Relaxed surfaces of TaInSnO6 (P321)

Miller indices refer to the conventional cell with roughly a = 8.9 Å, c = 4.8 Å. A slab's termination, or an adsorbate's site, needn't be the most stable one. Unless it was free, the lattice is the bulk crystal's, which may come from another functional.

A (10-11) slab (9 In, 54 O, 9 Sn and 9 Ta atoms), relaxed in r2SCAN with the first 32 atoms held:
81
Lattice="8.9325 0 0 4.4662 9.0804 0 0 0 27.0619" pbc="T T F"
O 3.019 1.701 11.501
O 5.923 1.686 11.51
Sn 6.258 3.735 11.504
O 3.019 5.77 11.506
O 5.923 5.784 11.497
O 8.837 5.8 11.73
In 7.29 7.404 12.039
Sn 1.337 1.762 12.716
O 5.768 8.733 12.733
O 8.923 8.632 12.822
Ta 4.466 1.546 12.867
O 4.712 3.511 12.921
O 10.4 3.774 12.975
O 11.851 8.371 12.956
O 7.56 3.634 13.062
In 3.285 4.98 13.529
Ta 8.932 4.98 13.529
O 7.56 6.327 13.997
O 2.919 1.59 14.102
O 10.4 6.186 14.083
O 4.712 6.45 14.137
O 8.923 1.329 14.236
Ta 4.466 8.414 14.191
O 5.768 1.227 14.325
Sn 10.27 8.198 14.342
In 7.29 2.557 15.019
O 8.837 4.161 15.328
O 5.923 8.274 15.548
O 3.019 4.191 15.552
O 5.923 4.176 15.561
Sn 6.258 6.225 15.555
O 11.952 8.26 15.557
O 8.348 3.432 7.628
O 7.563 8.142 7.56
In 7.423 5.116 8.3
O 5.757 6.298 8.537
O 1.469 1.312 8.668
O 9.033 6.304 8.748
Sn 5.951 8.388 8.743
O 4.522 1.158 8.808
O 2.951 5.805 8.933
Ta 8.918 8.409 8.94
O 7.631 1.009 9.018
Ta 8.771 2.431 9.184
In 3.199 2.55 9.589
O 10.381 3.688 9.82
O 7.585 3.853 10.027
O 4.762 3.962 9.99
Ta 4.392 5.908 10.084
O 4.559 7.918 10.107
Sn 10.279 5.7 10.237
O 10.353 7.899 10.152
O 7.472 8.303 10.163
In 7.4 0.151 10.97
O 8.931 1.694 11.197
O 8.892 8.309 15.838
In 2.863 0.78 16.091
Sn 10.255 4.181 16.813
O 7.586 1.743 16.956
O 4.475 2.03 16.955
O 1.384 2.089 16.986
Ta 4.391 4.062 16.993
O 4.767 6.017 17.043
O 7.568 6.147 17.064
O 10.416 6.237 17.066
In 12.157 7.412 17.42
Ta 8.972 7.425 17.736
O 2.922 4.215 18.113
O 7.576 8.826 18.064
Sn 6.018 1.609 18.17
O 4.518 8.787 18.206
O 10.437 8.668 18.253
O 8.931 3.783 18.416
Ta 9.014 1.802 18.516
O 5.761 3.677 18.46
In 7.23 5.105 18.94
Sn 6.118 8.344 19.325
O 8.697 6.585 19.352
O 7.431 1.738 19.574
O 1.318 1.158 19.844
O 5.943 6.528 19.885

A (30-32) slab (18 In, 108 O, 18 Sn and 18 Ta atoms), relaxed in r2SCAN:
162
Lattice="8.9325 0 0 0 21.0445 0 0 0 26.3572" pbc="T T F"
O 2.544 20.736 7.645
O 3.034 6.463 7.706
O 1.613 15.44 8.054
O 4.679 1.451 8.39
O 1.791 2.41 8.402
O 4.436 8.718 8.542
O 1.345 8.785 8.482
O 8.329 1.621 8.566
O 4.302 15.848 8.689
In 2.703 17.167 8.727
Sn 1.134 0.499 8.759
O 7.464 4.364 8.934
O 1.268 4.927 8.946
Ta 4.338 6.949 8.94
O 4.134 11.776 8.863
O 1.236 18.58 8.869
Ta 4.058 20.799 8.885
In 3.651 3.146 8.996
Sn 1.456 6.932 9.025
In 2.854 10.158 8.97
O 1.323 11.843 8.953
Sn 1.814 13.776 8.978
Ta 0.117 3.446 9.075
O 4.758 4.836 9.108
O 4.31 18.83 9.065
O 7.357 11.584 9.164
O 7.352 18.466 9.269
O 6.136 6.851 9.893
Sn 5.632 12.005 10.108
O 0.097 13.813 10.093
O 5.977 14.036 10.13
O 5.715 20.696 10.081
O 2.792 0.177 10.195
O 0.002 20.738 10.184
Ta 8.911 18.693 10.26
O 3.093 6.914 10.365
O 8.871 6.984 10.387
Ta 8.738 11.833 10.415
In 7.217 1.034 10.544
Sn 6.284 4.867 10.494
In 7.291 8.529 10.536
O 3.108 13.927 10.459
Ta 4.521 15.334 10.451
Sn 5.796 18.647 10.573
O 5.752 9.923 10.73
O 0.099 2.898 10.839
O 8.883 9.89 10.85
In 7.703 15.263 10.757
O 3.093 16.725 10.824
O 0.207 16.8 10.832
O 5.931 2.786 10.881
O 5.981 16.618 10.85
O 3.057 2.92 11.042
O 2.901 9.691 11.08
O 7.366 12.159 11.723
O 1.414 18.92 11.812
O 7.461 18.946 11.793
O 1.288 11.881 11.878
O 4.503 11.909 11.884
O 4.802 4.885 12.011
O 7.609 5.072 12.031
O 1.55 5.21 12.059
O 4.418 19.036 12.106
Ta 4.474 9.992 12.222
In 2.769 20.537 12.235
Sn 1.458 3.221 12.321
Sn 1.748 16.941 12.281
Ta 4.546 2.958 12.365
Ta 0.082 6.525 12.359
Sn 1.306 9.889 12.439
In 3.348 6.446 12.531
In 2.835 13.246 12.541
O 4.403 14.848 12.485
O 4.499 0.964 12.591
O 1.415 1.109 12.585
O 1.464 7.822 12.623
O 7.555 7.83 12.551
O 4.735 8.016 12.603
O 7.511 0.766 12.695
O 1.425 14.941 12.728
O 7.479 14.878 12.779
O 3.012 10.149 13.579
O 5.891 10.087 13.629
O 3.045 3.217 13.662
O 5.93 17.205 13.734
O 5.881 2.874 13.773
O 0.033 3.019 13.766
In 7.301 11.781 13.817
O 0.269 17.011 13.754
O 3.089 17.197 13.806
In 7.814 18.581 13.827
O 8.869 10.18 13.872
Sn 5.772 15.139 13.919
Sn 5.924 0.762 14.036
Ta 0.079 1.025 13.992
Ta 4.548 18.503 13.998
In 7.235 4.49 14.122
Sn 6.215 8.087 14.076
Ta 0.008 15.036 14.135
O 8.884 5.992 14.251
O 6.016 19.818 14.299
O 3.143 19.955 14.326
O 0.336 20.143 14.346
O 5.88 6.108 14.545
O 0.037 13.118 14.474
O 5.755 13.146 14.479
O 2.995 6.081 14.564
O 2.9 12.869 14.634
O 7.524 1.064 15.315
O 7.367 15.337 15.277
O 4.565 1.085 15.518
O 1.465 1.197 15.476
O 4.673 8.227 15.526
O 7.56 8.303 15.534
O 1.515 8.41 15.507
O 4.417 15.138 15.507
In 3.237 9.764 15.6
O 1.286 15.105 15.628
In 2.751 2.949 15.814
Sn 1.33 6.381 15.784
In 2.825 16.499 15.821
Ta 0.054 9.694 15.906
O 7.575 11.1 15.898
Ta 4.272 13.195 15.942
Sn 1.818 20.16 15.864
O 4.405 18.044 15.97
O 7.559 18.114 15.993
Ta 4.445 6.334 16.097
O 7.258 3.806 16.162
O 4.468 4.29 16.174
O 1.511 10.992 16.227
Sn 1.166 13.022 16.249
O 1.249 4.331 16.276
O 4.563 11.214 16.264
O 1.67 18.177 16.464
O 2.885 6.562 17.088
O 2.891 13.444 17.193
O 0.292 20.191 17.249
Ta 4.583 0.537 17.282
O 8.776 6.198 17.292
Sn 5.922 18.096 17.332
In 8.117 0.837 17.361
Sn 6.28 11.252 17.379
O 5.789 13.184 17.405
In 7.32 14.869 17.387
Ta 8.804 18.079 17.417
O 5.734 20.101 17.411
O 2.998 20.664 17.424
Ta 8.524 4.229 17.472
O 5.702 6.447 17.488
O 8.601 13.252 17.494
Sn 5.6 3.484 17.599
In 7.169 7.86 17.63
O 8.768 9.18 17.668
O 3.863 2.362 17.791
O 8.903 16.309 17.815
O 5.811 16.243 17.875
O 6.257 1.573 17.955
O 0.213 2.532 17.968
O 6.079 9.587 18.303
O 7.01 4.291 18.713
O 7.5 18.565 18.651

A (10-11) slab (9 In, 54 O, 9 Sn and 9 Ta atoms), relaxed in r2SCAN with the first 33 atoms held:
81
Lattice="8.9325 0 0 4.4662 9.0804 0 0 0 26.8328" pbc="T T F"
O 8.837 4.161 11.281
O 3.019 4.191 11.505
O 5.923 4.176 11.514
Sn 6.258 6.225 11.507
O 5.923 8.274 11.501
O 11.952 8.26 11.51
O 8.837 8.29 11.734
In 2.824 0.814 12.043
O 1.302 2.143 12.737
Sn 10.27 4.252 12.72
O 4.457 2.042 12.826
Ta 4.466 4.037 12.87
O 4.712 6.001 12.925
O 7.385 1.781 12.96
O 10.4 6.264 12.979
O 7.56 6.124 13.065
Ta 8.932 7.471 13.533
In 12.218 7.471 13.533
O 7.56 8.817 14
O 2.919 4.08 14.106
O 10.4 8.677 14.087
O 4.712 8.94 14.141
Ta 8.932 1.824 14.195
O 8.923 3.819 14.24
Sn 5.803 1.608 14.346
O 5.768 3.718 14.329
In 7.29 5.047 15.023
O 8.837 6.651 15.332
O 1.457 1.684 15.552
O 7.486 1.67 15.561
O 5.923 6.667 15.565
O 11.952 6.681 15.556
Sn 6.258 8.716 15.558
O 4.871 5.517 6.91
O 6.38 5.926 6.952
O 5.759 2.16 7.224
O 2.97 1.62 7.512
Sn 6.002 4.059 7.714
O 8.751 5.943 7.755
In 7.312 7.459 8.18
Ta 4.55 1.564 8.593
O 5.752 8.778 8.596
O 8.978 8.669 8.68
O 10.421 3.787 8.83
Sn 1.54 1.769 8.889
O 4.546 3.584 9.008
O 7.518 3.695 8.958
O 11.86 8.209 8.957
Ta 8.953 5.036 9.334
In 3.231 5.045 9.625
O 10.417 6.195 10.036
O 7.571 6.337 10.006
O 4.79 6.43 9.99
O 5.863 1.263 10.105
O 8.915 1.348 10.082
O 3.09 1.588 10.117
Ta 4.393 8.389 10.069
Sn 10.274 8.249 10.276
In 7.317 2.6 10.976
O 4.434 1.62 15.844
In 2.987 3.22 16.057
Sn 10.373 6.735 16.688
O 10.295 4.564 16.834
O 7.386 4.265 16.942
O 4.476 4.549 16.938
O 4.694 8.55 16.999
Ta 4.492 6.504 17.08
O 7.573 8.529 17.053
O 10.361 8.683 17.164
In 7.69 0.879 17.508
Ta 4.39 0.81 17.816
Ta 8.855 4.115 17.975
O 3.342 2.409 18.109
O 11.816 6.578 18.098
O 5.964 1.839 18.369
O 8.814 2.362 18.545
O 5.649 6.434 18.599
Sn 4.948 3.708 18.852
In 7.414 7.316 18.853
O 8.728 5.701 18.986
O 8.452 8.95 19.417

A (11-21) slab (12 In, 72 O, 12 Sn and 12 Ta atoms), relaxed in r2SCAN with the first 42 atoms held:
108
Lattice="10.1193 0 0 -1.7079 9.9742 0 0 0 27.7181" pbc="T T F"
O 2.669 2.021 11.641
O -0.886 5.343 11.646
O 5.076 8.732 11.774
In 7.369 4.325 11.874
In 3.019 7.993 11.874
In 0.785 0.93 12.21
O 5.246 3.677 12.246
O 1.197 6.818 12.167
O 8.956 0.068 12.369
Sn 4.532 1.782 12.418
Sn 0.991 4.768 12.418
Sn 6.767 8.024 12.75
O 6.283 6.051 12.826
O 2.281 9.758 12.825
O 0.193 2.916 12.913
O 6.44 1.243 13.139
Ta 4.469 5.299 13.071
O 8.753 7.667 13.236
O 2.739 4.392 13.386
O 3.776 7.021 13.757
O 7.75 3.79 13.961
O 1.473 0.299 14.132
O 0.138 5.11 14.317
O 3.845 1.873 14.375
O 6.101 8.634 14.571
Ta 9.536 3.308 14.709
Ta 1.637 9.941 14.689
O 4.903 4.671 14.897
O 1.348 7.993 14.902
O 9.018 1.407 15.03
In 6.962 0.669 15.129
In -0.516 6.974 15.129
O 3.431 9.468 15.423
In 3.019 3.58 15.466
O 7.481 6.327 15.502
O 1.071 2.718 15.624
Sn 6.767 4.431 15.674
Sn 3.226 7.417 15.674
Sn 0.59 0.699 16.005
O 6.223 2.434 16.08
O 8.518 8.7 16.082
O 2.428 5.566 16.169
O 1.458 8.341 7.536
O 5.456 4.739 7.634
O 3.872 9.876 7.774
O 7.688 6.513 7.876
O 7.106 2.641 8.231
O 1.572 3.461 8.155
Ta 7.2 4.806 8.309
Ta 3.181 8.238 8.347
O -1.579 9.453 8.258
O 2.78 6.163 8.446
In 5.244 1.69 8.721
O 9.091 4.121 8.66
In 0.831 5.322 8.805
O 4.991 7.417 8.82
O 2.928 0.981 8.875
In 6.998 8.249 8.933
Sn 0.229 9.147 8.912
Sn 8.825 2.137 9.221
Sn 4.434 5.4 9.332
O 4.085 3.356 9.499
O -0.045 7.086 9.531
O 7.978 0.289 9.632
Ta 2.219 2.618 9.665
O 6.508 5.032 10.036
O 2.514 8.652 9.988
O 0.457 1.751 10.102
O 1.595 4.364 10.568
O 5.522 1.132 10.736
O 7.631 7.613 10.891
O -0.152 9.196 11.012
O 7.999 2.477 11.065
O 3.931 5.995 11.255
Ta -0.586 7.322 11.432
Ta 7.302 0.638 11.481
Ta 6.717 7.947 16.306
O 8.67 3.879 16.432
O 2.537 0.31 16.505
O 4.986 7.034 16.601
O 5.971 9.66 16.983
O -0.093 6.449 17.162
O 3.737 2.778 17.271
O 2.405 7.815 17.598
O 6.058 4.527 17.671
O -0.13 1.299 17.763
Ta 5.658 2.603 18.054
Ta 1.68 6.032 18.074
O 7.148 7.418 18.159
O 1.136 4.074 18.323
O 5.243 0.597 18.421
In 1.605 9.647 18.362
In 9.085 3.568 18.593
In 5.219 6.288 18.636
O 7.357 2.046 18.758
O 3.324 5.315 18.941
Sn -1.089 7.02 18.862
Sn 5.397 9.801 18.909
Sn 2.831 3.234 19.005
O -0.439 8.975 19.058
O 2.308 1.312 19.445
Ta 0.269 0.786 19.487
O 8.359 5.282 19.457
O 4.729 8.07 19.533
O 0.81 6.659 19.587
O 4.718 3.072 19.652
O 7.111 9.821 19.95
O -0.088 2.437 20.192

A (01-11) slab (9 In, 54 O, 9 Sn and 9 Ta atoms), relaxed in r2SCAN with the first 32 atoms held:
81
Lattice="8.9325 0 0 -4.4662 9.0804 0 0 0 26.9573" pbc="T T F"
O 7.465 2.44 11.242
O -2.919 7.023 11.2
O 1.373 2.299 11.328
In 1.643 0.066 11.405
O 4.221 2.369 11.501
Sn 2.674 3.735 11.941
O 4.221 5.101 12.381
In 1.643 7.404 12.477
O -1.468 5.031 12.64
O 1.373 5.171 12.554
O 6.014 0.448 12.682
O 3.164 0.086 12.905
O 0.01 0.211 12.854
Sn 7.595 1.762 13.154
Ta 4.466 1.531 13.279
O 3.01 2.804 13.766
O 5.913 2.819 13.757
O 0.095 3.005 13.885
Ta 0 4.98 13.966
In 5.647 4.98 13.966
O 0.095 6.955 14.048
O -3.019 7.142 14.175
O 3.01 7.156 14.167
Ta 4.466 8.43 14.654
Sn -1.337 8.198 14.779
O 7.63 0.795 15.028
O 4.476 0.67 15.079
O 1.548 0.432 15.251
O -1.468 4.93 15.293
O 1.373 4.789 15.379
In 1.643 2.557 15.456
O 4.221 4.859 15.552
O -0.796 9.072 7.428
Sn 2.966 1.629 8.319
O 1.385 2.854 8.332
O 4.38 2.892 8.32
O 1.523 7.024 8.337
O 7.451 2.472 8.634
In 1.639 5.007 8.737
O -1.216 6.547 8.822
O 4.251 6.741 8.84
Ta -0.165 8.048 8.945
Sn 3.065 8.269 9.302
O 5.882 0.27 9.448
O 0.139 0.477 9.7
O 3.054 0.315 9.846
Ta -0.121 2.457 9.824
In 5.684 2.508 9.869
O 0.098 4.441 10.013
O 3.047 4.63 10.148
O 5.982 4.661 10.148
Ta 4.561 5.901 10.564
Sn -1.277 5.759 10.748
O 0.093 7.282 10.897
O 3.174 7.361 11.082
Sn 2.639 6.251 16.01
O 4.234 7.619 16.468
In 6.078 0.738 16.573
O -1.353 7.578 16.667
O 0.031 2.67 16.835
O 6.017 2.916 16.82
O 1.42 7.683 16.789
O 3.127 2.555 16.901
Sn -1.406 4.295 17.211
Ta 4.466 4.03 17.397
O 0.067 5.505 17.695
O 2.976 5.288 17.818
O 5.862 5.338 17.841
In -3.104 7.508 17.806
O 4.562 0.363 18.33
O 7.429 0.704 18.261
Ta 0.015 7.436 18.342
O 1.372 0.529 18.445
Ta -0.139 1.859 18.516
Sn 3.084 1.636 18.706
O 4.27 3.198 19.111
O -0.933 3.474 19.108
In 1.401 4.78 19.177
O -1.602 7.399 19.248
O 1.556 2.757 19.552
O 1.128 6.738 19.695

A (10-12) slab (15 In, 90 O, 15 Sn and 15 Ta atoms), relaxed in r2SCAN with the first 62 atoms held:
135
Lattice="8.9325 0 0 0 16.1858 0 0 0 28.3116" pbc="T T F"
O 1.457 12.872 11.766
O 7.486 12.856 11.771
Sn 5.803 8.673 11.94
O 7.56 3.981 12.049
Ta 0 8.426 12.031
O 4.371 12.829 11.995
In 7.29 0.075 12.095
O 1.468 3.823 12.097
O 4.712 4.064 12.216
O 0.246 10.315 12.576
O 3.094 10.399 12.742
O 5.934 10.556 12.694
In 2.824 14.305 12.696
O 8.837 1.551 12.796
Ta 4.466 5.953 12.76
Sn 1.337 5.706 12.852
O 3.019 1.523 13.02
O 5.923 1.507 13.025
O 7.385 8.159 13.238
O 4.457 7.873 13.302
O 1.302 7.753 13.363
Sn 6.258 3.493 13.532
Ta 4.466 11.585 13.532
In 7.751 11.585 13.532
O 1.302 15.418 13.701
O 7.385 15.012 13.826
O 4.457 15.298 13.762
O 3.019 5.462 14.044
O 5.923 5.478 14.039
Sn 1.337 1.279 14.212
Ta 4.466 1.032 14.304
O 8.837 5.434 14.268
O 3.094 12.772 14.322
In 2.824 8.866 14.368
O 5.934 12.615 14.37
O 0.246 12.856 14.488
O 4.712 2.921 14.848
O 7.56 3.004 15.015
O 1.468 3.162 14.966
In 7.29 6.911 14.969
Ta 0 14.744 15.033
O 4.371 10.342 15.069
Sn 5.803 14.498 15.124
O 1.457 10.299 15.298
O 7.486 10.315 15.293
O 2.919 0.765 15.511
O 5.768 0.358 15.636
O 8.923 0.479 15.575
Ta 0 4.191 15.805
In 3.285 4.191 15.805
Sn 1.792 12.284 15.805
O 8.923 7.903 16.034
O 5.768 8.024 15.974
O 2.919 7.617 16.099
O 1.457 14.269 16.311
O 7.486 14.253 16.316
Sn 5.803 10.07 16.485
O 4.371 14.226 16.541
In 7.29 1.472 16.64
O 1.468 5.22 16.643
O 7.56 5.378 16.594
Ta 0 9.824 16.576
O 3.87 11.466 7.399
O 6.154 9.616 7.979
O 3.327 8.63 8.259
O 3.014 0.01 8.499
In 2.944 12.917 8.51
Ta 4.439 10.138 8.621
O 1.292 14.066 9.039
O 4.51 14.075 9.179
In 7.502 10.409 9.287
O 7.394 13.429 9.273
O 8.473 4.088 9.71
Sn 1.437 16.056 9.735
O 3.053 11.254 9.795
O 5.72 11.325 9.826
O 0.271 11.436 9.839
Ta 4.376 16.065 9.873
In 2.958 7.74 10.053
O 4.501 1.677 10.236
O 1.474 1.819 10.248
Ta 8.834 13.336 10.437
O 7.633 1.441 10.457
O 4.527 9.014 10.481
Sn 5.757 13.177 10.546
In 7.379 5.502 10.658
O 7.49 8.829 10.705
O 1.393 8.946 10.706
O 0.024 15.265 10.91
O 5.832 15.259 10.922
Ta 8.786 2.722 11.048
O 2.974 15.631 11.063
O 5.759 6.588 11.304
Sn 1.812 10.923 11.3
In 3.197 2.793 11.424
O 2.952 6.204 11.434
O 0.103 6.541 11.398
O 4.644 5.494 16.659
O 0.315 11.71 17.147
O 3.111 11.816 17.214
O 5.961 11.974 17.203
In 2.931 15.659 17.247
Sn 1.457 7.147 17.285
O 8.896 2.992 17.367
O 3.067 2.937 17.545
Ta 4.518 7.37 17.51
O 5.955 2.835 17.564
O 7.426 9.728 17.697
Sn 6.095 4.813 17.907
O 4.418 9.301 17.865
In 7.698 12.955 17.927
O 1.251 9.089 18
Ta 4.502 12.901 18.228
O 7.535 0.225 18.312
O 1.378 0.372 18.287
O 4.461 0.532 18.292
O 5.935 6.733 18.536
Sn 1.44 2.346 18.643
O 2.969 6.925 18.571
In 2.744 10.382 18.806
O 3.125 14.134 18.901
O 5.957 13.979 18.973
O 0.057 14.071 18.997
Ta 4.484 2.496 19.175
O 4.291 11.637 19.533
Sn 5.941 15.964 19.458
O 5.184 4.213 19.553
Ta 0.015 16.08 19.864
O 2.834 2.605 20.047
Sn 1.628 13.43 20.023
O 0.183 1.743 20.113
O 1.51 11.519 20.076
O 5.45 1.469 20.406
O 7.395 15.643 20.803
O 1.319 15.128 20.963
